Relaxed structures from a DFT study of these cases:
- solid Co(C8H7F3NO2)2 (C8H7F3NO2 has SMILES Cc1nc(C=C([O-])C(F)(F)F)oc1C); molecular crystal, 4 formula units per primitive cell
- gaseous Co(C8H7F3NO2)2 (C8H7F3NO2 has SMILES Cc1nc(C=C([O-])C(F)(F)F)oc1C); 4 formula units per primitive cell

They can include metastable forms, forms that only their symmetry keeps from distorting, and reference structures, such as a clean host or a free molecule. Many lattices were held, and may come from another functional.

The crystal (Co(C8H7F3NO2)2, net moment 12 μB), relaxed in rev-vdW-DF2 with the lattice free:
{"group": "P2_1/c", "cell": {"a": 8.314, "b": 11.475, "c": 19.452, "beta": 97.91}, "sites": [["C", "4e", 0.0246, 0.1212, 0.6238], ["C", "4e", 0.1707, 0.5288, 0.3416], ["C", "4e", 0.1951, 0.0718, 0.6425], ["C", "4e", 0.2154, 0.1316, 0.2801], ["C", "4e", 0.222, 0.7016, 0.6546], ["C", "4e", 0.2439, 0.6269, 0.3077], ["C", "4e", 0.2449, 0.5528, 0.5636], ["C", "4e", 0.2537, 0.505, 0.0974], ["C", "4e", 0.2618, 0.7476, 0.221], ["C", "4e", 0.295, 0.2452, 0.9387], ["C", "4e", 0.3022, 0.6052, 0.6344], ["C", "4e", 0.3537, 0.1193, 0.3367], ["C", "4e", 0.3629, 0.7061, 0.3283], ["C", "4e", 0.3849, 0.1723, 0.3998], ["C", "4e", 0.4089, 0.557, 0.1131], ["C", "4e", 0.4679, 0.7212, 0.3958], ["Co", "4e", 0.4937, 0.0809, 0.7356], ["F", "4e", 0.0283, 0.2327, 0.5988], ["F", "4e", 0.0551, 0.6263, 0.8194], ["F", "4e", 0.0707, 0.5576, 0.9256], ["F", "4e", 0.128, 0.6166, 0.5245], ["F", "4e", 0.1833, 0.0569, 0.0695], ["F", "4e", 0.371, 0.5409, 0.5254], ["H", "4e", 0.0463, 0.5501, 0.3512], ["H", "4e", 0.1252, 0.7415, 0.619], ["H", "4e", 0.1274, 0.1962, 0.2935], ["H", "4e", 0.1514, 0.0481, 0.2696], ["H", "4e", 0.1656, 0.0499, 0.8089], ["H", "4e", 0.1789, 0.5305, 0.0494], ["H", "4e", 0.1817, 0.2193, 0.9063], ["H", "4e", 0.2442, 0.5102, 0.3917], ["H", "4e", 0.2588, 0.1605, 0.2318], ["H", "4e", 0.2633, 0.2149, 0.4867], ["H", "4e", 0.3664, 0.1661, 0.9533], ["H", "4e", 0.4029, 0.2218, 0.1114], ["H", "4e", 0.4408, 0.6957, 0.9205], ["H", "4e", 0.4489, 0.6501, 0.4314], ["N", "4e", 0.3733, 0.7183, 0.7729], ["N", "4e", 0.484, 0.0453, 0.3296], ["O", "4e", 0.1794, 0.6529, 0.2394], ["O", "4e", 0.2688, 0.1135, 0.7007], ["O", "4e", 0.4223, 0.5474, 0.6689], ["O", "4e", 0.4643, 0.633, 0.0679]]}

A free molecule (16 C, 1 Co, 6 F, 14 H, 2 N and 4 O atoms, net moment 3 μB), relaxed in rev-vdW-DF2:
43
pbc="F F F"
H 0.257 0.411 -4.432
H -1.961 0.475 3.976
H 1.949 -4.271 -3.119
H 0.256 -4.657 -3.502
H 0.887 -4.956 -1.862
H 2.336 3.309 4.196
H 3.532 2.658 3.045
H 3.02 1.688 4.45
H -1.123 -2.821 0.564
H 0.56 -2.432 0.978
H 0.171 -4.009 0.241
H 2.549 0.816 -0.145
H 3.286 2.212 0.684
H 1.86 2.438 -0.366
F -0.167 2.673 -4.941
F 0.388 3.809 -3.144
F -1.728 3.444 -3.601
F -4.952 0.029 1.813
F -4.124 -0.442 3.792
F -4.015 -1.923 2.173
O 0.511 -1.919 -3.268
O 0.434 1.428 3.521
O -0.799 1.8 -1.562
O -2.41 -0.132 0.703
C -0.01 0.43 -3.379
C -1.686 0.452 2.925
C 0.098 -0.775 -2.649
C -0.408 0.936 2.566
C 0.518 -2.912 -2.29
C 1.596 1.813 2.855
C 0.115 -2.351 -1.117
C 1.432 1.547 1.532
C -0.439 1.603 -2.793
C -2.572 -0.038 1.987
N -0.146 -0.998 -1.356
N 0.161 0.991 1.36
C 0.924 -4.268 -2.716
C 2.676 2.396 3.68
C -0.078 -2.94 0.234
C 2.333 1.767 0.37
C -0.49 2.877 -3.63
C -3.918 -0.586 2.45
Co -0.823 0.428 -0.22

A free molecule (16 C, 1 Co, 6 F, 14 H, 2 N and 4 O atoms, net moment 3 μB), relaxed in rev-vdW-DF2:
43
pbc="F F F"
H -4.149 -1.458 0.716
H 4.31 -0.467 -1.029
H -4.459 1.672 -3.375
H -3.131 2.858 -3.305
H -4.408 2.869 -2.062
H 4.218 1.222 3.846
H 2.713 2.138 4.118
H 3.939 2.747 2.976
H -0.76 2.466 -3.094
H 0.122 0.92 -2.949
H 0.217 2.12 -1.643
H -0.514 1.43 2.221
H 0.432 1.455 3.732
H -0.191 -0.088 3.084
F -2.122 -2.856 3.414
F -2.212 -4.407 1.862
F -3.99 -3.197 2.308
F 2.845 -3.177 -3.096
F 4.392 -1.618 -3.092
F 2.465 -1.253 -4.083
O -3.66 0.413 -1.049
O 3.571 0.648 1.222
O -0.869 -2.12 1.014
O 1.174 -1.523 -1.607
C -3.089 -1.332 0.511
C 3.25 -0.585 -0.823
C -2.71 -0.339 -0.42
C 2.74 -0.011 0.363
C -2.971 1.292 -1.885
C 2.771 1.095 2.273
C -1.639 1.054 -1.741
C 1.493 0.702 2.027
C -2.161 -2.129 1.148
C 2.446 -1.28 -1.703
N -1.486 0.022 -0.811
N 1.484 0.005 0.815
C -3.785 2.22 -2.698
C 3.446 1.839 3.358
C -0.457 1.676 -2.394
C 0.243 0.888 2.811
C -2.632 -3.15 2.178
C 3.048 -1.835 -2.989
Co 0.077 -0.927 -0.151
